Relaxed structures from a DFT study of Mn on Ga's site at the Ga core of the 30° Shockley partial in GaAs (F-43m)

They can include metastable forms and reference structures, such as a clean host or a free molecule. Learned potentials proposed many of the starting structures, and made any amorphous part.

The defect in the dipole's cell (As288Ga287Mn, charge -2, net moment 6 μB), relaxed in r2SCAN:
576
Lattice="21.4436 -19.6645 0.9696 20.3312 19.6645 -0.8532 0 0 16.0337" pbc="T T T"
As 12.495 9.409 -0.364
Ga 28.729 10.236 -0.282
As 17.195 6.132 -0.187
As 24.156 6.123 -0.15
Ga 19.516 6.943 -0.152
Ga 26.464 6.938 -0.201
As 19.492 9.396 -0.165
As 26.432 9.391 -0.206
Ga 14.83 10.222 -0.237
Ga 21.809 10.213 -0.157
As 14.855 12.679 -0.212
Ga 17.252 3.679 -0.122
Ga 24.222 3.67 -0.096
As 21.812 12.667 -0.122
Ga 17.186 13.495 -0.133
Ga 24.123 13.489 -0.147
As 17.248 15.945 -0.053
As 24.157 15.943 -0.072
Ga 15.159 0.4 0.047
Ga 22.025 0.4 0.043
Ga 19.578 16.781 -0.02
As 12.899 -0.431 0.096
Ga 26.861 -2.858 0.234
Ga 12.951 -2.886 0.275
As 31.638 -3.589 0.388
Ga 10.726 -6.251 0.475
Ga 31.62 -6.065 0.488
As 10.717 -3.844 0.478
As 8.397 -6.996 0.602
Ga 6.125 -2.871 0.733
Ga 33.987 -2.774 0.87
As 6.213 -0.406 0.901
Ga 3.957 0.424 0.966
As 41.227 -0.423 1.105
Ga 38.927 0.395 1.117
As 4.226 2.878 1.207
As 34.077 -0.354 1.304
Ga 6.587 3.675 1.274
As 6.64 6.138 1.37
Ga 34.503 3.773 1.501
Ga 8.985 6.928 1.55
As 34.521 6.212 1.554
Ga 11.329 10.26 1.612
As 11.415 2.798 1.68
As 32.206 2.981 1.693
As 13.687 6.127 1.717
Ga 29.918 6.994 1.674
As 29.894 9.435 1.697
Ga 13.728 3.666 1.79
As 27.628 6.133 1.794
Ga 16.014 6.945 1.801
As 16.001 9.401 1.781
As 22.964 9.389 1.843
Ga 18.327 10.215 1.837
Ga 25.274 10.204 1.807
As 25.266 12.654 1.839
As 9.515 -0.607 1.94
As 18.431 2.856 1.905
As 25.387 2.855 1.912
Ga 20.744 3.67 1.918
Ga 27.688 3.674 1.854
As 20.681 6.123 1.86
Ga 22.995 6.936 1.854
As 18.342 12.67 1.872
Ga 20.662 13.491 1.893
As 23.22 -0.419 2.045
As 30.02 -0.411 1.971
Ga 25.522 0.402 2.008
As 20.714 15.945 1.975
Ga 23.031 16.779 1.958
As 16.268 -0.414 2.098
Ga 11.697 0.369 2.076
Ga 18.565 0.407 2.059
As 18.73 -16.796 2.203
Ga 21.035 -15.965 2.177
As 21.041 -3.684 2.186
Ga 16.395 -2.865 2.209
Ga 23.354 -2.87 2.189
As 21.108 -13.505 2.252
Ga 16.498 -12.663 2.314
Ga 23.426 -12.688 2.263
As 16.503 -10.212 2.337
As 23.45 -10.229 2.289
Ga 18.811 -9.401 2.291
Ga 25.774 -9.416 2.332
As 25.766 -6.959 2.304
As 18.788 -6.949 2.271
Ga 14.15 -6.145 2.347
Ga 21.1 -6.136 2.255
As 14.101 -3.693 2.289
As 28.048 -3.681 2.282
Ga 30.37 -2.821 2.314
Ga 28.091 -6.136 2.375
Ga 32.146 0.633 2.427
As 30.45 -10.259 2.479
Ga 11.877 -9.43 2.466
As 11.858 -6.989 2.49
As 32.794 -6.93 2.53
Ga 9.547 -2.959 2.461
Ga 7.236 -6.191 2.623
As 7.252 -3.754 2.688
Ga 35.14 -6.144 2.753
As 35.193 -3.692 2.834
Ga 37.545 -2.881 2.929
Ga 7.526 0.399 2.89
As 2.845 -0.421 2.973
Ga 0.56 0.416 3.029
As 37.769 -0.426 3.121
Ga 35.466 0.35 3.221
As 7.781 2.838 3.285
As 35.61 2.85 3.46
Ga 10.156 3.585 3.6
As 10.162 6.074 3.59
Ga 33.378 7.006 3.571
As 12.495 9.407 3.645
Ga 31.096 3.845 3.693
As 31.052 6.263 3.687
Ga 12.49 6.932 3.693
Ga 28.741 10.225 3.722
As 14.926 2.849 3.837
As 28.847 2.861 3.85
As 17.191 6.123 3.821
Ga 26.47 6.946 3.803
As 19.492 9.392 3.843
As 26.435 9.397 3.8
Ga 14.828 10.221 3.773
As 14.849 12.681 3.802
As 21.919 2.853 3.932
Ga 17.248 3.669 3.889
Ga 24.223 3.669 3.91
As 24.162 6.123 3.855
Ga 19.512 6.938 3.857
Ga 21.809 10.21 3.851
As 21.817 12.666 3.885
Ga 17.18 13.493 3.877
Ga 24.131 13.488 3.86
As 24.176 15.945 3.936
Ga 22.058 0.402 4.037
Ga 28.902 0.379 3.993
As 17.234 15.948 3.967
Ga 19.563 16.778 3.992
As 19.763 -0.416 4.054
As 26.617 -0.423 4.063
Ga 15.062 0.401 4.084
As 22.186 -16.784 4.174
Ga 17.573 -15.978 4.225
Ga 24.515 -15.958 4.185
As 17.573 -3.687 4.209
As 24.528 -3.694 4.217
Ga 19.874 -2.868 4.179
As 12.751 -0.435 4.178
As 17.638 -13.512 4.297
As 24.586 -13.5 4.27
Ga 19.946 -12.689 4.262
Ga 26.919 -12.688 4.332
As 19.965 -10.23 4.291
Ga 22.28 -9.414 4.288
As 15.326 -6.957 4.335
As 22.264 -6.958 4.268
Ga 17.629 -6.138 4.276
Ga 24.584 -6.147 4.292
Ga 12.937 -2.882 4.295
Ga 26.846 -2.868 4.251
As 13.047 -10.226 4.443
As 26.951 -10.225 4.35
Ga 15.349 -9.405 4.351
As 29.298 -6.933 4.405
As 31.658 -3.579 4.394
Ga 29.286 -9.406 4.456
Ga 10.683 -6.152 4.498
Ga 31.63 -6.06 4.495
As 10.646 -3.69 4.513
As 8.389 -6.995 4.609
Ga 6.162 -2.902 4.734
Ga 34.045 -2.835 4.842
As 6.35 -0.437 4.882
Ga 32.236 0.658 4.892
Ga 4.052 0.416 4.966
As 41.148 -0.422 5.121
Ga 38.852 0.409 5.18
As 4.242 2.876 5.211
As 34.368 -0.425 5.279
Ga 6.591 3.684 5.273
As 6.643 6.145 5.374
Ga 34.518 3.747 5.485
As 34.535 6.191 5.547
Ga 8.986 6.931 5.554
Ga 11.328 10.258 5.62
As 11.38 2.783 5.702
As 32.229 2.985 5.655
As 13.676 6.11 5.728
Ga 29.906 7.007 5.715
As 29.891 9.443 5.72
Ga 13.718 3.644 5.805
Ga 27.676 3.681 5.834
As 27.619 6.137 5.804
Ga 16.009 6.932 5.809
As 15.999 9.389 5.786
Ga 18.326 10.208 5.843
Ga 25.274 10.198 5.817
As 18.441 2.857 5.911
As 25.377 2.855 5.922
Ga 20.751 3.67 5.926
As 20.685 6.122 5.867
Ga 22.997 6.934 5.859
As 22.964 9.386 5.851
As 25.261 12.646 5.852
As 18.343 12.663 5.875
Ga 20.663 13.487 5.897
As 30.227 -0.353 5.965
Ga 18.6 0.407 6.038
As 20.713 15.942 5.975
Ga 23.028 16.78 5.956
As 16.314 -0.422 6.055
As 23.189 -0.424 6.072
Ga 25.476 0.401 6.05
As 18.713 -16.791 6.22
Ga 21.029 -15.962 6.187
As 21.038 -3.688 6.198
Ga 16.413 -2.874 6.206
Ga 23.348 -2.874 6.2
Ga 11.619 0.373 6.236
As 21.1 -13.503 6.261
Ga 16.505 -12.671 6.317
Ga 23.42 -12.681 6.272
As 16.504 -10.22 6.345
As 23.449 -10.224 6.297
Ga 18.811 -9.407 6.3
Ga 25.775 -9.409 6.342
As 18.787 -6.954 6.283
As 25.773 -6.95 6.312
Ga 14.164 -6.161 6.345
Ga 21.097 -6.141 6.266
As 14.123 -3.711 6.278
As 28.072 -3.66 6.286
Ga 30.401 -2.786 6.318
As 11.872 -7.011 6.447
Ga 28.103 -6.121 6.381
As 30.45 -10.257 6.487
Ga 11.881 -9.446 6.452
As 32.79 -6.931 6.541
Ga 7.234 -6.213 6.638
Ga 9.529 -3.01 6.619
As 7.229 -3.774 6.722
Ga 35.132 -6.145 6.771
As 35.173 -3.688 6.867
As 2.842 -0.417 6.934
Ga 37.525 -2.875 6.952
Ga 0.558 0.418 6.999
Ga 7.343 0.427 6.97
As 9.516 -0.617 7.245
As 37.701 -0.416 7.191
Ga 35.403 0.443 7.327
As 7.756 2.851 7.297
As 35.599 2.901 7.489
Ga 10.149 3.598 7.624
As 10.154 6.08 7.6
Ga 33.379 6.983 7.574
Ga 31.089 3.737 7.686
As 31.069 6.187 7.685
Ga 12.488 6.932 7.702
As 12.494 9.405 7.651
Ga 28.728 10.225 7.737
As 14.949 2.851 7.843
As 28.817 2.883 7.848
As 17.197 6.132 7.83
Ga 26.462 6.936 7.817
As 26.43 9.388 7.812
Ga 14.831 10.211 7.777
As 14.857 12.668 7.802
Ga 28.991 0.436 7.926
As 21.918 2.851 7.944
Ga 17.261 3.68 7.894
Ga 24.223 3.67 7.922
As 24.155 6.122 7.867
Ga 19.518 6.941 7.864
As 19.491 9.394 7.851
Ga 21.808 10.208 7.86
As 21.808 12.662 7.895
Ga 17.187 13.488 7.881
Ga 24.119 13.479 7.87
As 24.14 15.932 7.944
As 26.69 -0.411 8.038
As 17.247 15.942 7.966
Ga 19.576 16.776 7.997
As 12.967 -0.457 8.127
As 19.736 -0.417 8.075
Ga 15.213 0.411 8.057
Ga 22.032 0.399 8.061
As 22.186 -16.785 8.176
Ga 17.579 -15.966 8.249
Ga 24.516 -15.957 8.187
As 17.567 -3.689 8.222
As 24.537 -3.686 8.223
Ga 19.868 -2.869 8.19
As 17.637 -13.504 8.312
As 24.584 -13.5 8.273
Ga 19.947 -12.686 8.276
Ga 26.918 -12.693 8.34
As 19.967 -10.228 8.301
Ga 22.282 -9.411 8.299
As 15.319 -6.965 8.347
As 22.269 -6.955 8.277
Ga 17.622 -6.142 8.287
Ga 24.589 -6.141 8.3
Ga 12.989 -2.918 8.295
Ga 26.857 -2.86 8.251
As 26.949 -10.229 8.359
Ga 15.341 -9.417 8.36
As 29.292 -6.936 8.415
As 31.641 -3.588 8.407
As 13.035 -10.233 8.45
Ga 29.282 -9.409 8.464
Ga 10.733 -6.301 8.488
Ga 31.623 -6.067 8.508
As 10.758 -3.894 8.491
As 8.396 -7.007 8.619
Ga 6.106 -2.901 8.745
Ga 34.003 -2.806 8.867
As 6.145 -0.428 8.902
Ga 3.905 0.439 8.988
As 41.206 -0.425 9.118
Ga 38.918 0.405 9.177
As 4.22 2.884 9.225
As 34.153 -0.366 9.274
Ga 6.584 3.68 9.295
As 6.636 6.141 9.389
Ga 34.5 3.738 9.545
As 34.528 6.184 9.563
Ga 8.981 6.931 9.568
Ga 11.328 10.254 9.629
As 11.428 2.81 9.691
As 32.193 3 9.698
As 13.69 6.131 9.733
Ga 29.914 6.995 9.701
As 29.895 9.435 9.719
As 9.585 -0.622 9.787
Ga 13.745 3.673 9.808
As 27.625 6.133 9.814
Ga 16.018 6.947 9.819
As 16.001 9.403 9.799
Ga 25.276 10.205 9.825
As 18.438 2.858 9.922
As 25.387 2.855 9.932
Ga 20.749 3.672 9.935
Ga 27.688 3.676 9.876
As 20.684 6.125 9.878
Ga 22.996 6.938 9.872
As 22.965 9.391 9.861
Ga 18.328 10.214 9.852
As 18.341 12.667 9.888
As 25.268 12.655 9.856
Ga 20.66 13.488 9.91
As 30.04 -0.413 9.978
Ga 25.52 0.402 10.033
As 20.708 15.942 9.992
Ga 23.023 16.775 9.976
As 16.298 -0.416 10.108
As 23.219 -0.42 10.068
Ga 11.774 0.392 10.063
Ga 18.587 0.409 10.074
As 18.725 -16.793 10.231
Ga 21.035 -15.962 10.197
As 21.042 -3.686 10.205
Ga 16.413 -2.87 10.224
Ga 23.354 -2.871 10.207
As 21.102 -13.504 10.271
Ga 16.5 -12.675 10.335
Ga 23.421 -12.687 10.282
As 23.447 -10.229 10.307
Ga 18.81 -9.408 10.309
As 18.789 -6.954 10.29
As 25.764 -6.958 10.322
Ga 21.1 -6.139 10.273
As 14.125 -3.709 10.309
As 28.045 -3.681 10.297
Ga 30.369 -2.829 10.335
As 16.503 -10.222 10.355
Ga 25.771 -9.415 10.351
Ga 14.162 -6.16 10.361
Ga 28.09 -6.136 10.392
Ga 9.564 -3.01 10.427
Ga 32.168 0.658 10.387
As 30.448 -10.258 10.496
Ga 11.882 -9.446 10.481
As 11.871 -7.009 10.504
As 32.792 -6.938 10.547
Ga 7.241 -6.196 10.64
As 7.255 -3.753 10.696
Ga 35.139 -6.157 10.763
As 35.192 -3.71 10.84
Ga 7.499 0.403 10.795
Ga 37.545 -2.887 10.952
As 2.825 -0.425 10.987
Ga 0.548 0.419 11.044
As 37.785 -0.436 11.164
Ga 35.484 0.332 11.259
As 7.802 2.825 11.287
As 35.612 2.835 11.5
Ga 10.178 3.592 11.623
As 10.164 6.077 11.603
Ga 33.383 6.998 11.585
Ga 31.105 3.836 11.73
As 31.057 6.256 11.706
Ga 12.493 6.935 11.711
As 12.495 9.409 11.662
Ga 28.741 10.229 11.743
As 17.194 6.129 11.84
Ga 26.47 6.949 11.823
As 26.436 9.4 11.819
Ga 14.827 10.229 11.791
As 14.844 12.688 11.823
As 14.935 2.856 11.855
As 28.853 2.86 11.867
Ga 17.255 3.675 11.906
Ga 24.223 3.671 11.929
As 24.163 6.125 11.874
Ga 19.515 6.942 11.874
As 19.492 9.396 11.86
Ga 21.81 10.214 11.869
As 21.818 12.669 11.902
Ga 17.179 13.491 11.893
Ga 24.133 13.491 11.878
As 24.18 15.948 11.948
Ga 28.926 0.378 12.009
As 21.919 2.855 11.951
As 17.233 15.94 11.987
Ga 19.56 16.778 12.01
As 12.79 -0.437 12.149
As 19.763 -0.415 12.08
As 26.634 -0.421 12.078
Ga 15.089 0.409 12.077
Ga 22.058 0.403 12.06
As 22.181 -16.783 12.193
Ga 24.511 -15.956 12.207
As 17.575 -3.687 12.231
As 24.529 -3.692 12.235
Ga 19.876 -2.867 12.199
Ga 17.571 -15.981 12.261
As 17.637 -13.514 12.322
As 24.583 -13.5 12.287
Ga 19.944 -12.689 12.286
As 19.964 -10.23 12.311
Ga 22.279 -9.413 12.308
As 22.264 -6.957 12.287
Ga 17.629 -6.138 12.294
Ga 24.584 -6.145 12.311
Ga 12.946 -2.888 12.299
Ga 26.848 -2.867 12.269
Ga 26.916 -12.691 12.353
As 26.948 -10.229 12.368
Ga 15.349 -9.407 12.369
As 15.327 -6.959 12.357
As 29.291 -6.942 12.422
As 31.644 -3.603 12.405
As 13.048 -10.231 12.459
Ga 29.281 -9.412 12.475
Ga 10.687 -6.154 12.493
Ga 31.62 -6.076 12.513
As 10.654 -3.692 12.495
As 8.391 -6.989 12.628
Ga 6.168 -2.893 12.749
Ga 34.023 -2.857 12.83
As 6.383 -0.431 12.847
Ga 32.298 0.62 12.866
Ga 4.073 0.413 12.953
As 41.17 -0.423 13.136
Ga 38.879 0.398 13.232
As 4.248 2.871 13.223
As 34.4 -0.501 13.269
Ga 6.603 3.665 13.292
As 6.648 6.132 13.385
Ga 34.538 3.757 13.545
As 34.534 6.203 13.562
Ga 8.989 6.927 13.573
Ga 11.328 10.261 13.638
As 11.4 2.803 13.708
As 32.255 2.952 13.668
As 13.684 6.122 13.745
Ga 29.913 7.004 13.736
As 29.893 9.443 13.738
Ga 13.726 3.659 13.823
As 27.623 6.138 13.821
Ga 16.012 6.944 13.827
As 16.001 9.4 13.804
Ga 25.274 10.204 13.835
As 18.438 2.859 13.93
As 25.381 2.856 13.939
Ga 20.749 3.672 13.943
Ga 27.68 3.681 13.852
As 20.684 6.124 13.885
Ga 22.997 6.937 13.877
As 22.964 9.39 13.869
Ga 18.327 10.215 13.861
As 18.344 12.669 13.894
As 25.265 12.653 13.869
Ga 20.664 13.493 13.914
As 30.262 -0.353 13.97
As 20.719 15.947 13.992
Ga 23.038 16.783 13.974
As 16.294 -0.415 14.078
As 23.194 -0.421 14.091
Ga 11.597 0.376 14.144
Ga 18.585 0.408 14.058
Ga 25.485 0.401 14.066
Ga 21.022 -15.961 14.21
As 21.038 -3.685 14.219
Ga 16.401 -2.867 14.222
Ga 23.349 -2.872 14.219
As 18.712 -16.791 14.253
As 21.103 -13.501 14.282
Ga 16.504 -12.662 14.341
Ga 23.421 -12.681 14.291
As 23.45 -10.223 14.315
Ga 18.811 -9.401 14.319
As 18.787 -6.948 14.303
As 25.774 -6.949 14.33
Ga 21.097 -6.137 14.284
As 14.109 -3.698 14.301
As 28.073 -3.661 14.302
Ga 30.403 -2.788 14.331
As 16.504 -10.211 14.365
Ga 25.776 -9.409 14.36
Ga 14.156 -6.149 14.361
Ga 28.103 -6.122 14.398
As 30.451 -10.26 14.504
Ga 11.878 -9.431 14.467
As 11.861 -6.991 14.464
As 32.791 -6.93 14.558
Ga 9.533 -2.963 14.584
Ga 7.235 -6.193 14.657
As 7.239 -3.757 14.736
Ga 35.129 -6.117 14.793
As 35.166 -3.666 14.887
As 2.879 -0.416 14.942
Ga 37.534 -2.848 14.966
Ga 0.586 0.413 15.014
Ga 7.409 0.408 14.952
As 9.579 -0.598 15.058
As 37.705 -0.411 15.189
As 7.767 2.84 15.313
Mn 35.361 0.458 15.362
As 35.624 2.937 15.534
Ga 10.153 3.588 15.639
As 10.159 6.075 15.616
Ga 33.378 6.997 15.589
Ga 31.108 3.709 15.704
As 31.078 6.17 15.7
Ga 12.488 6.935 15.72
Ga 29.01 0.437 15.931
As 14.941 2.849 15.862
As 28.824 2.882 15.862
As 26.704 -0.41 16.05
As 21.916 2.852 15.961
As 19.725 -0.414 16.094
As 22.193 -16.787 16.191
Ga 24.522 -15.963 16.205
As 17.556 -3.681 16.24
As 24.541 -3.683 16.24
Ga 19.86 -2.866 16.208
Ga 17.569 -15.927 16.275
As 17.654 -13.474 16.331
As 24.589 -13.504 16.288
Ga 19.957 -12.668 16.295
As 19.975 -10.214 16.318
Ga 22.288 -9.403 16.316
As 22.273 -6.949 16.294
Ga 17.615 -6.134 16.304
Ga 24.593 -6.137 16.317
Ga 26.924 -12.7 16.354
As 26.951 -10.234 16.374
Ga 15.337 -9.405 16.378
As 15.31 -6.953 16.366
As 29.292 -6.939 16.432
As 13.029 -10.217 16.467
Ga 29.283 -9.412 16.48
